Relaxed structures: Fm-3m Li3Sb(110) on Pm-3m Ca3PN(110)

1 cell of Li3Sb(110) on 1 of Ca3PN(110), with [1-10] along [001]; the film is strained by +1.8% and +1.8% in the plane and −0.1% along its normal. The learned potential PET-MAD placed the film on the substrate, for up to three pairs of terminations. DFT then relaxed up to 6 Å on each side of the interface, with the rest of the substrate held and the rest of the film rigid, and the same atoms of each slab alone.

The interface (21 Ca, 30 Li, 7 N, 7 P and 10 Sb atoms), relaxed in r2SCAN+rVV10:
75
Lattice="4.6974 0 0 0 6.6432 0 0 0 60.48" pbc="T T F"
Ca 2.343 5.434 7.865
Ca 4.695 3.083 8.9
N 2.345 3.471 8.926
P 4.69 6.525 9.212
Ca 2.348 1.42 10.388
Ca 2.348 4.696 10.892
Ca 0 0.044 12.292
N 2.346 6.624 12.281
P 4.691 3.273 12.355
Ca 2.349 1.661 13.936
Ca 2.349 4.982 13.936
P 0 0 15.597
Ca 0 3.322 15.597
N 2.349 3.322 15.597
Ca 2.349 1.661 17.258
Ca 2.349 4.982 17.258
Ca 0 0 18.918
N 2.349 0 18.918
P 0 3.322 18.918
Ca 2.349 1.661 20.579
Ca 2.349 4.982 20.579
P 0 0 22.24
Ca 0 3.322 22.24
N 2.349 3.322 22.24
Ca 2.349 1.661 23.901
Ca 2.349 4.982 23.901
P 0.004 3.28 25.481
Ca 4.697 0.056 25.589
N 2.348 6.591 25.607
Ca 2.358 4.606 26.909
Ca 2.344 1.336 27.52
P 4.68 0.004 28.843
Ca 0.003 3.136 28.877
N 2.353 3.362 28.857
Ca 2.326 5.292 30.037
Li 2.367 2.464 30.66
Li 4.626 0.549 31.661
Sb 0.104 3.497 32.077
Li 2.485 4.693 32.811
Sb 2.781 0.125 34.327
Li 0.545 1.668 34.283
Li 0.329 5.094 34.365
Li 3.074 2.924 34.455
Li 0.322 0.006 36.66
Li 2.671 1.666 36.66
Sb 0.322 3.327 36.66
Li 2.671 4.988 36.66
Sb 2.671 0.006 38.965
Li 0.322 1.666 38.965
Li 2.671 3.327 38.965
Li 0.322 4.988 38.965
Li 0.322 0.006 41.269
Li 2.671 1.666 41.269
Sb 0.322 3.327 41.269
Li 2.671 4.988 41.269
Sb 2.671 0.006 43.574
Li 0.322 1.666 43.574
Li 2.671 3.327 43.574
Li 0.322 4.988 43.574
Li 0.322 0.006 45.878
Li 2.671 1.666 45.878
Sb 0.322 3.327 45.878
Li 2.671 4.988 45.878
Sb 2.671 0.006 48.183
Li 0.322 1.666 48.183
Li 2.671 3.327 48.183
Li 0.322 4.988 48.183
Li 2.672 1.598 50.447
Li 2.671 5.059 50.448
Li 0.318 0.004 50.455
Sb 0.324 3.33 50.583
Li 2.68 3.325 52.462
Sb 2.678 0.01 52.737
Li 0.33 1.422 52.8
Li 0.33 5.234 52.795

The strained slab of Fm-3m Li3Sb(110) alone (30 Li and 10 Sb atoms), relaxed in r2SCAN+rVV10:
40
Lattice="4.6974 0 0 0 6.6432 0 0 0 34.56" pbc="T T F"
Li 2.674 1.933 6.869
Li 2.674 4.767 6.868
Sb 0.326 3.351 6.972
Li 0.326 0.025 7.224
Sb 2.673 0.029 9.115
Li 0.325 1.765 9.247
Li 2.676 3.35 9.198
Li 0.325 4.935 9.248
Li 0.318 0.028 11.518
Li 2.667 1.689 11.518
Sb 0.318 3.35 11.518
Li 2.667 5.011 11.518
Sb 2.667 0.028 13.823
Li 0.318 1.689 13.823
Li 2.667 3.35 13.823
Li 0.318 5.011 13.823
Li 0.318 0.028 16.127
Li 2.667 1.689 16.127
Sb 0.318 3.35 16.127
Li 2.667 5.011 16.127
Sb 2.667 0.028 18.432
Li 0.318 1.689 18.432
Li 2.667 3.35 18.432
Li 0.318 5.011 18.432
Li 0.318 0.028 20.736
Li 2.667 1.689 20.736
Sb 0.318 3.35 20.736
Li 2.667 5.011 20.736
Sb 2.667 0.028 23.041
Li 0.318 1.689 23.041
Li 2.667 3.35 23.041
Li 0.318 5.011 23.041
Li 0.313 0.027 25.313
Li 2.667 1.621 25.305
Li 2.667 5.082 25.306
Sb 0.32 3.353 25.441
Li 2.676 3.348 27.32
Sb 2.674 0.033 27.595
Li 0.325 1.445 27.659
Li 0.325 5.256 27.653
